Relaxed structures from a DFT study of these cases:
- MoO2Cl2 adsorbed on a full inhibitor layer of 2,2,6,6-tetramethyl-3,5-heptanedione (enol) (bound by Hthd + NH2* → C11H19O2* + NH3; 1.7 per nm²) on amorphous Si3N4 with 4.3 NH2 and 4.3 NH per nm²
- the reaction N-H* + MoO2Cl2 → N-MoO2Cl* + HCl at a full inhibitor layer of 2,2,6,6-tetramethyl-3,5-heptanedione (enol) (bound by Hthd + NH2* → C11H19O2* + NH3; 1.7 per nm²) on amorphous Si3N4 with 4.3 NH2 and 4.3 NH per nm²
- the reaction [C11H19O2]* + MoO2Cl2 → Cl* + [C11H19O2]MoO2Cl at a full inhibitor layer of 2,2,6,6-tetramethyl-3,5-heptanedione (enol) (bound by Hthd + NH2* → C11H19O2* + NH3; 1.7 per nm²) on amorphous Si3N4 with 4.3 NH2 and 4.3 NH per nm²
- MoO2Cl2 adsorbed on a full inhibitor layer of 2,2,6,6-tetramethyl-3,5-heptanedione (enol) (bound by Hthd + NH2* → C11H19O2* + NH3; 1.7 per nm²), less one molecule per cell, on amorphous Si3N4 with 4.3 NH2 and 4.3 NH per nm²
- the reaction N-H* + MoO2Cl2 → N-MoO2Cl* + HCl at a full inhibitor layer of 2,2,6,6-tetramethyl-3,5-heptanedione (enol) (bound by Hthd + NH2* → C11H19O2* + NH3; 1.7 per nm²), less one molecule per cell, on amorphous Si3N4 with 4.3 NH2 and 4.3 NH per nm²
- the reaction [C11H19O2]* + MoO2Cl2 → Cl* + [C11H19O2]MoO2Cl at a full inhibitor layer of 2,2,6,6-tetramethyl-3,5-heptanedione (enol) (bound by Hthd + NH2* → C11H19O2* + NH3; 1.7 per nm²), less one molecule per cell, on amorphous Si3N4 with 4.3 NH2 and 4.3 NH per nm²

They can include metastable forms and reference structures, such as a clean host or a free molecule. Learned potentials proposed many of the starting structures, and made any amorphous part.

A slab (C11Cl2H45MoN45O4Si31), relaxed in r2SCAN+rVV10 with the first 39 atoms held:
139
Lattice="10.7284 0 0 0.5929 10.8538 0 0 0 27.5" pbc="T T F"
H 2.188 4.547 6
H 5.754 2.33 6.18
H 10.494 4.261 6.169
H 3.997 7.335 6.398
H 6.981 8.052 6.417
H 3.483 2.948 6.589
H 6.258 10.457 6.727
H 5.228 4.859 6.786
Si 1.007 4.577 6.898
H 1.956 8.568 7.009
H 10.335 1.802 7.178
N 3.734 6.919 7.282
Si 5.192 1.868 7.478
N 3.711 2.662 7.536
N 8.811 6.255 7.483
H 2.967 10.382 7.474
N 5.474 0.144 7.553
H 8.732 0.884 7.605
H 11.187 8.916 7.608
N 0.959 6.191 7.706
Si 7.428 7.49 7.714
N 8.138 0.096 7.828
Si 4.791 5.75 7.882
Si 2.231 7.385 7.867
N 10.335 8.554 8.019
N 1.193 3.546 8.275
Si 10.277 6.88 8.401
N 3.258 10.443 8.433
Si 10.619 2.415 8.501
N 6.178 6.616 8.522
Si 6.697 0.455 8.707
N 6.376 2.136 8.839
Si 2.889 3.427 8.774
Si 9.291 9.658 8.783
Si 8.696 4.95 8.914
N 7.897 8.588 8.904
N 9.094 3.269 8.985
N 3.942 4.813 9.137
N 2.371 7.853 9.543
Si 2.256 0.795 9.616
N 0.534 1.141 9.57
Si 3.473 9.263 9.639
Si 7.495 3.031 9.847
N 9.788 5.978 9.787
N 7.277 4.748 9.9
N 3.069 2.264 10
N 4.974 8.637 9.984
Si 6.623 8.931 10.006
Si 6.408 6.202 10.216
N 7.101 10.532 10.339
N 9.65 10.521 10.305
Si 3.921 5.077 10.826
N 3.402 10.562 10.813
Si 10.526 0.257 10.903
Si 1.996 7.065 11.108
N 6.944 7.637 11.136
N 4.999 6.271 11.232
N 2.299 5.332 11.27
Si 10.039 5.751 11.443
N 7.781 2.465 11.47
Si 8.431 10.296 11.488
Si 3.646 2.435 11.626
N 4.629 3.778 11.619
Si 4.78 7.946 11.621
N 0.957 9.666 11.615
N 10.513 4.109 11.778
N 0.409 7.031 11.765
N 3.076 8.008 12.138
N 4.725 1.244 12.221
N 10.467 1.348 12.289
Si 9.429 2.781 12.275
N 8.966 8.815 12.306
Si 4.336 10.699 12.285
Si 1.432 4.246 12.369
Si 10.638 8.547 12.416
Si 6.433 1.735 12.539
H 5.074 3.994 12.507
N 8.74 6.036 12.525
N 2.201 2.687 12.587
Si 7.894 7.497 12.557
N 5.218 9.274 12.688
Si 2.134 9.342 12.849
N 7.275 0.274 12.858
H 6.17 9.566 12.894
H 8.473 5.261 13.123
Si 1.265 1.375 13.228
N 2.904 10.82 13.319
H 7.644 0.047 13.771
N 6.21 2.819 13.845
N 9.056 3.259 13.904
N 0.85 8.778 13.872
N 1.365 4.901 13.969
H 1.282 5.908 14.018
N 7.03 7.511 14.036
H 7.024 3.307 14.196
H 6.156 7.997 14.17
H 9.866 3.73 14.304
H 8.818 2.5 14.535
H 5.602 2.485 14.58
H 2.097 4.584 14.59
H 7.119 6.715 14.648
H 0.935 8.143 14.65
H 3.777 7.061 14.867
Cl 0.798 1.731 15.216
O 5.265 0.048 15.314
H 9.644 6.669 15.279
H 5.021 4.971 15.75
H 2.413 6.7 15.931
C 3.373 7.218 15.871
H 8.873 5.271 16.04
H 3.203 8.286 16.009
C 9.63 6.046 16.178
Cl 8.065 0.634 16.292
H 10.599 5.548 16.261
H 3.536 4.659 16.655
C 4.511 5.151 16.7
H 10.505 8.61 16.728
Mo 6.675 10.323 16.678
O 5.483 8.684 16.754
C 4.301 6.646 16.951
C 5.609 7.42 16.964
O 8.043 8.83 17.118
C 6.835 6.821 17.212
H 6.881 5.753 17.348
C 8.02 7.562 17.257
C 9.37 6.889 17.439
H 5.072 4.666 17.5
C 10.468 7.941 17.588
H 0.704 7.441 17.686
O 5.474 0.256 18.037
C 3.67 6.857 18.341
H 2.733 6.299 18.398
H 3.46 7.913 18.517
H 10.311 8.557 18.475
H 8.616 5.17 18.577
C 9.346 5.975 18.672
H 10.329 5.515 18.79
H 4.329 6.494 19.132
H 9.122 6.54 19.579

A slab (ClH26N45Si31), relaxed in r2SCAN+rVV10 with the first 39 atoms held:
103
Lattice="10.7284 0 0 0.5929 10.8538 0 0 0 27.5" pbc="T T F"
H 2.188 4.547 6
H 5.754 2.33 6.18
H 10.494 4.261 6.169
H 3.997 7.335 6.398
H 6.981 8.052 6.417
H 3.483 2.948 6.589
H 6.258 10.457 6.727
H 5.228 4.859 6.786
Si 1.007 4.577 6.898
H 1.956 8.568 7.009
H 10.335 1.802 7.178
N 3.734 6.919 7.282
Si 5.192 1.868 7.478
N 3.711 2.662 7.536
N 8.811 6.255 7.483
H 2.967 10.382 7.474
N 5.474 0.144 7.553
H 8.732 0.884 7.605
H 11.187 8.916 7.608
N 0.959 6.191 7.706
Si 7.428 7.49 7.714
N 8.138 0.096 7.828
Si 4.791 5.75 7.882
Si 2.231 7.385 7.867
N 10.335 8.554 8.019
N 1.193 3.546 8.275
Si 10.277 6.88 8.401
N 3.258 10.443 8.433
Si 10.619 2.415 8.501
N 6.178 6.616 8.522
Si 6.697 0.455 8.707
N 6.376 2.136 8.839
Si 2.889 3.427 8.774
Si 9.291 9.658 8.783
Si 8.696 4.95 8.914
N 7.897 8.588 8.904
N 9.094 3.269 8.985
N 3.942 4.813 9.137
N 2.371 7.853 9.543
Si 2.256 0.797 9.613
N 0.534 1.14 9.568
Si 3.474 9.261 9.639
Si 7.496 3.031 9.845
N 9.788 5.979 9.785
N 7.277 4.748 9.902
N 3.068 2.266 10.004
N 4.975 8.639 9.989
Si 6.623 8.93 10.009
Si 6.406 6.202 10.218
N 7.102 10.533 10.341
N 9.651 10.52 10.305
Si 3.92 5.078 10.825
N 3.402 10.565 10.809
Si 10.528 0.257 10.901
Si 2.002 7.067 11.112
N 6.939 7.639 11.145
N 4.995 6.273 11.225
N 2.303 5.334 11.28
Si 10.046 5.752 11.439
N 7.786 2.456 11.466
Si 8.433 10.291 11.488
Si 3.645 2.44 11.63
N 4.634 3.778 11.613
Si 4.783 7.945 11.63
N 0.962 9.668 11.612
N 10.521 4.108 11.767
N 0.413 7.035 11.759
N 3.08 8.014 12.14
N 4.725 1.248 12.235
N 10.47 1.35 12.286
Si 9.437 2.786 12.269
N 8.968 8.814 12.309
Si 4.337 10.699 12.274
Si 1.432 4.254 12.383
Si 10.64 8.548 12.413
Si 6.44 1.74 12.535
H 5.085 4.014 12.492
N 8.755 6.038 12.524
N 2.205 2.694 12.599
Si 7.893 7.488 12.564
N 5.225 9.284 12.691
Si 2.135 9.344 12.85
H 6.188 9.57 12.849
N 7.271 0.271 12.862
H 8.464 5.263 13.11
Si 1.267 1.376 13.226
N 2.91 10.824 13.317
H 7.618 0.007 13.772
N 6.237 2.807 13.845
N 9.06 3.277 13.891
N 0.849 8.786 13.868
N 1.329 4.898 13.981
N 6.975 7.41 14
H 1.197 5.897 14.057
H 6.994 3.392 14.171
H 6.228 8.04 14.245
H 9.862 3.76 14.293
H 8.81 2.534 14.532
H 5.495 2.659 14.51
H 2.019 4.581 14.646
H 0.925 8.165 14.659
H 7.4 6.99 14.812
Cl 0.783 1.716 15.212

A molecule (C11ClH19MoO4), relaxed in r2SCAN+rVV10:
36
C11ClH19MoO4
C -3.248 -0.438 -1.438
C -2.499 -0.749 -0.132
C -2.182 -2.24 -0.064
C -3.37 -0.348 1.07
C -1.253 0.123 -0.101
O -1.49 1.374 -0.166
C 0.039 -0.4 -0.003
C 1.153 0.426 0.054
O 1.074 1.709 0
C 2.573 -0.095 0.192
C 3.153 0.49 1.491
C 3.377 0.431 -1.009
C 2.645 -1.618 0.234
H -3.496 0.62 -1.502
H -4.172 -1.019 -1.469
H -2.647 -0.707 -2.309
H -3.116 -2.803 -0.096
H -1.668 -2.506 0.861
H -1.572 -2.565 -0.909
H -2.856 -0.546 2.012
H -4.292 -0.931 1.056
H -3.623 0.711 1.03
H 0.17 -1.465 0.047
H 2.592 0.146 2.362
H 4.188 0.162 1.602
H 3.132 1.578 1.469
H 4.414 0.101 -0.92
H 2.977 0.047 -1.949
H 3.358 1.52 -1.041
H 3.688 -1.923 0.328
H 2.249 -2.069 -0.678
H 2.104 -2.027 1.09
Mo -0.396 3.13 -0.23
O -1.327 3.775 1.018
O -1.09 3.541 -1.709
Cl 1.411 4.565 -0.193
